Relaxed crystal structures

Sr2HfGeO6 (R-3), relaxed in r2SCAN:
{"group": "R-3", "cell": {"a": 5.587, "c": 13.647}, "sites": [["Sr", "6c", 0, 0, 0.2503], ["Hf", "3a", 0, 0, 0], ["Ge", "3b", 0, 0, 0.5], ["O", "18f", 0.014, 0.4804, 0.2467]]}
